Relaxed structures: R-3m Cs2O(0001) on F-43m GaAs(111)A

4 cells of Cs2O(0001) on 4 of GaAs(111)A, with [11-20] along [10-1]; the film is strained by −3.8% and −3.8% in the plane and +4.6% along its normal. The learned potential PET-MAD placed the film on the substrate, for up to three pairs of terminations. DFT then relaxed up to 6 Å on each side of the interface, with the rest of the substrate held and the rest of the film rigid, and the same atoms of each slab alone.

The interface (28 As, 24 Cs, 28 Ga and 12 O atoms), relaxed in r2SCAN+rVV10:
92
Lattice="7.9899 0 0 3.9949 6.9194 0 0 0 53.76" pbc="T T F"
Ga 7.99 0.002 6.534
As 4 2.304 7.4
As 7.991 2.205 7.824
As 5.91 5.815 7.815
As 10.081 5.816 7.821
Ga 3.998 0.146 8.482
Ga 2.131 3.383 8.477
Ga 5.864 3.388 8.482
Ga 0.01 0 9.043
As 5.997 3.462 11.01
As 9.984 3.462 11.005
As 7.992 6.913 11.009
As 0.001 0.001 11.345
Ga 1.998 1.153 11.898
Ga 5.992 1.153 11.898
Ga 3.995 4.613 11.898
Ga 7.99 4.613 11.898
As 1.998 1.153 14.345
As 5.992 1.153 14.345
As 3.995 4.613 14.345
As 7.99 4.613 14.345
Ga 3.995 2.307 15.16
Ga 7.99 2.307 15.16
Ga 5.992 5.766 15.16
Ga 9.987 5.766 15.16
As 3.995 2.307 17.607
As 7.99 2.307 17.607
As 5.992 5.766 17.607
As 9.987 5.766 17.607
Ga 0 0 18.422
Ga 3.995 0 18.422
Ga 1.998 3.46 18.422
Ga 5.992 3.46 18.422
As 0 0 20.868
As 3.995 0 20.868
As 1.998 3.46 20.868
As 5.992 3.46 20.868
Ga 1.998 1.153 21.684
Ga 5.992 1.153 21.684
Ga 3.995 4.613 21.684
Ga 7.99 4.613 21.684
As 1.993 1.15 24.133
As 6.006 1.156 24.131
As 4.004 4.623 24.131
As 8.002 4.62 24.154
Ga 3.999 2.309 24.91
Ga 7.996 2.304 24.99
Ga 5.994 5.772 24.99
Ga 10.01 5.779 24.99
As 3.988 2.302 27.426
As 7.987 2.039 27.487
Ga 6.138 3.542 27.533
Ga 9.842 3.57 27.534
As 5.761 5.895 27.487
As 10.282 5.936 27.485
Ga 8.014 6.738 27.534
Cs 2.005 1.153 30.89
Cs 6.013 1.155 30.894
Cs 4.011 4.622 30.893
Cs 8 4.616 30.913
O 0.024 0.009 32.521
O 2.01 3.475 32.528
O 6.029 3.476 32.534
O 8.014 6.914 32.529
Cs 4.018 2.316 34.042
Cs 8.015 2.314 34.062
Cs 6.015 5.779 34.064
Cs 10.014 5.776 34.061
Cs 0.04 0.003 37.569
Cs 4.035 0.003 37.569
Cs 2.038 3.462 37.569
Cs 6.033 3.462 37.569
O 4.036 2.308 39.15
O 8.031 2.308 39.15
O 6.033 5.768 39.15
O 10.028 5.768 39.15
Cs 2.038 1.156 40.728
Cs 6.033 1.156 40.728
Cs 4.035 4.616 40.728
Cs 8.03 4.616 40.728
Cs 4.049 2.3 44.281
Cs 8.044 2.3 44.281
Cs 6.046 5.76 44.281
Cs 10.041 5.76 44.281
O 2.041 1.154 45.828
O 6.036 1.154 45.828
O 4.039 4.614 45.828
O 8.034 4.614 45.828
Cs 0.045 0.003 47.424
Cs 4.04 0.003 47.424
Cs 2.042 3.462 47.424
Cs 6.037 3.462 47.424

The strained slab of R-3m Cs2O(0001) alone (24 Cs and 12 O atoms), relaxed in r2SCAN+rVV10:
36
Lattice="7.9899 0 0 3.9949 6.9194 0 0 0 30.24" pbc="T T F"
Cs 2.056 1.139 6.865
Cs 6.053 1.14 6.866
Cs 4.057 4.604 6.864
Cs 8.049 4.6 6.862
O 2.057 3.452 8.432
O 6.052 3.453 8.435
O 4.053 6.912 8.443
O 8.048 6.911 8.436
Cs 4.058 2.301 10.007
Cs 8.054 2.302 10.009
Cs 6.06 5.757 10.011
Cs 10.048 5.757 10.009
Cs 2.059 3.45 13.505
Cs 6.054 3.45 13.505
Cs 4.057 6.91 13.505
Cs 8.052 6.91 13.505
O 4.057 2.296 15.087
O 8.052 2.296 15.087
O 6.055 5.756 15.087
O 10.05 5.756 15.087
Cs 2.06 1.144 16.664
Cs 6.055 1.144 16.664
Cs 4.057 4.603 16.664
Cs 8.052 4.603 16.664
Cs 4.071 2.288 20.218
Cs 8.066 2.288 20.218
Cs 6.068 5.748 20.218
Cs 10.063 5.748 20.218
O 2.063 1.142 21.764
O 6.058 1.142 21.764
O 4.06 4.602 21.764
O 8.055 4.602 21.764
Cs 2.064 3.45 23.36
Cs 6.059 3.45 23.36
Cs 4.061 6.91 23.36
Cs 8.056 6.91 23.36

The interface (28 As, 24 Cs, 28 Ga and 12 O atoms), relaxed in r2SCAN+rVV10:
92
Lattice="7.9899 0 0 3.9949 6.9194 0 0 0 56" pbc="T T F"
As 4.051 2.331 7.149
As 5.997 5.704 7.146
As 7.944 2.33 7.151
Ga 0.418 0.232 8.247
Ga 3.59 0.231 8.245
Ga 2.004 2.982 8.245
Ga 5.997 3.459 8.226
As 5.994 3.458 10.68
As 9.989 3.481 10.654
As 8.008 6.909 10.657
As 11.969 6.908 10.657
Ga 1.998 1.155 11.482
Ga 5.993 1.17 11.478
Ga 4.011 4.605 11.479
Ga 7.975 4.605 11.478
As 1.998 1.153 13.936
As 5.992 1.153 13.936
As 3.995 4.613 13.936
As 7.99 4.613 13.936
Ga 3.995 2.307 14.751
Ga 7.99 2.307 14.751
Ga 5.992 5.766 14.751
Ga 9.987 5.766 14.751
As 3.995 2.307 17.198
As 7.99 2.307 17.198
As 5.992 5.766 17.198
As 9.987 5.766 17.198
Ga 0 0 18.013
Ga 3.995 0 18.013
Ga 1.998 3.46 18.013
Ga 5.992 3.46 18.013
As 0 0 20.459
As 3.995 0 20.459
As 1.998 3.46 20.459
As 5.992 3.46 20.459
Ga 1.998 1.153 21.275
Ga 5.992 1.153 21.275
Ga 3.995 4.613 21.275
Ga 7.99 4.613 21.275
As 1.998 1.153 23.721
As 5.992 1.153 23.721
As 3.995 4.613 23.721
As 7.99 4.613 23.721
Ga 3.983 2.314 24.469
Ga 8.004 2.315 24.458
Ga 9.988 5.753 24.469
Ga 5.995 5.768 24.752
As 4.012 2.303 26.905
As 7.941 2.279 26.888
As 9.992 5.785 26.905
Ga 9.964 3.448 27.146
As 6.001 5.772 27.523
Ga 4.211 0.126 28.033
Ga 7.792 0.11 28.045
Ga 5.987 3.236 28.044
As 5.993 1.156 29.605
Cs 5.982 5.779 32.405
Cs 3.96 2.334 32.492
Cs 8.008 2.333 32.496
Cs 9.98 5.745 32.497
O 0.003 0.006 34.086
O 3.972 0.005 34.081
O 5.984 3.488 34.082
O 9.981 3.471 34.227
Cs 5.982 1.169 35.605
Cs 1.99 1.137 35.655
Cs 4.015 4.644 35.655
Cs 7.955 4.645 35.653
Cs 3.965 0.023 39.148
Cs 7.96 0.023 39.148
Cs 5.963 3.482 39.148
Cs 9.958 3.482 39.148
O 1.968 1.177 40.729
O 5.963 1.177 40.729
O 3.966 4.637 40.729
O 7.961 4.637 40.729
Cs 3.965 2.329 42.306
Cs 7.96 2.329 42.306
Cs 5.963 5.789 42.306
Cs 9.958 5.789 42.306
Cs 1.981 1.185 45.86
Cs 5.976 1.185 45.86
Cs 3.979 4.644 45.86
Cs 7.974 4.644 45.86
O 3.969 2.331 47.407
O 7.963 2.331 47.407
O 5.966 5.791 47.407
O 9.961 5.791 47.407
Cs 3.97 0.023 49.002
Cs 7.965 0.023 49.002
Cs 5.967 3.483 49.002
Cs 9.962 3.483 49.002
